Relaxed crystal structures

BaCd2As2 (P-3m1), relaxed in r2SCAN:
{"group": "P-3m1", "cell": {"a": 4.547, "c": 7.737}, "sites": [["Ba", "1a", 0, 0, 0], ["Cd", "2d", "1/3", "2/3", 0.3707], ["As", "2d", "1/3", "2/3", 0.7358]]}

Si2As2Te (Cmc21), relaxed in r2SCAN:
{"group": "Cmc2_1", "cell": {"a": 11.879, "b": 6.769, "c": 6.337}, "sites": [["Si", "8b", 0.1758, 0.1503, 0.28], ["As", "8b", 0.1615, 0.1804, 0.6569], ["Te", "4a", 0, 0.3143, 0.1353]]}

Si2As2Te (Cc), relaxed in r2SCAN:
{"group": "Cc", "cell": {"a": 11.782, "b": 6.777, "c": 7.238, "beta": 119.88}, "sites": [["Si", "4a", 0.458, 0.0672, 0.375], ["Si", "4a", 0.7844, 0.075, 0.3887], ["As", "4a", 0.3215, 0.0814, -0.0067], ["As", "4a", 0.661, 0.1076, 0.0065], ["Te", "4a", 0.0019, 0.0989, 0.0477]]}

Li2SiAs2 (Fdd2), relaxed in r2SCAN:
{"group": "Fdd2", "cell": {"a": 8.741, "b": 8.397, "c": 10.609}, "sites": [["Si", "8a", 0, 0, 0], ["Li", "8a", 0, 0, 0.2696], ["Li", "8a", 0, 0, 0.5292], ["As", "16b", 0.2271, 0.0176, 0.1258]]}

Li2SiAs2 (Ibam), relaxed in r2SCAN:
{"group": "Ibam", "cell": {"a": 6.523, "b": 9.871, "c": 6.225}, "sites": [["Si", "4a", 0, 0, 0.25], ["As", "8j", 0.2094, 0.1165, 0], ["Li", "8j", 0.1158, 0.3704, 0]]}

Li2SiAs2 (Pna21), relaxed in r2SCAN:
{"group": "Pna2_1", "cell": {"a": 7.011, "b": 8.222, "c": 6.427}, "sites": [["Si", "4a", 0.0491, 0.1348, 0], ["Li", "4a", 0.0981, 0.6019, 0.9662], ["Li", "4a", 0.7539, 0.63, 0.1345], ["As", "4a", 0.0594, 0.1168, 0.369], ["As", "4a", 0.1249, 0.6379, 0.3781]]}

Li2SiAs2 (Cc), relaxed in r2SCAN:
{"group": "Cc", "cell": {"a": 8.907, "b": 9.104, "c": 6.549, "beta": 133.7}, "sites": [["Si", "4a", 0, 0.1223, 0], ["Li", "4a", 0.6491, 0.2597, 0.2356], ["Li", "4a", 0.0203, 0.4213, 0.2556], ["As", "4a", 0.3558, 0.1527, 0.2531], ["As", "4a", 0.9003, 0.1017, 0.2516]]}

Li2SiAs2 (I-42d), relaxed in r2SCAN:
{"group": "I-42d", "cell": {"a": 6.442, "c": 9.414}, "sites": [["Si", "4a", 0, 0, 0], ["As", "8d", 0.1971, 0.25, 0.125], ["Li", "8d", 0.5939, 0.25, 0.125]]}

Li2SiAs2 (P212121), relaxed in r2SCAN:
{"group": "P2_12_12_1", "cell": {"a": 6.387, "b": 6.365, "c": 9.451}, "sites": [["Si", "4a", -0.0109, 0.7529, 0.625], ["As", "4a", 0.2011, -0.0034, 0.7471], ["As", "4a", 0.2336, 0.549, 0.4969], ["Li", "4a", 0.5995, 0.0788, 0.7524], ["Li", "4a", 0.3168, 0.1548, 0.5054]]}

Li2SiAs2 (Fdd2), relaxed in r2SCAN:
{"group": "Fdd2", "cell": {"a": 8.596, "b": 9.55, "c": 9.445}, "sites": [["Si", "8a", 0, 0, 0], ["As", "16b", 0.2322, 0.033, 0.1295], ["Li", "16b", 0.4507, 0.8487, 0.1152]]}
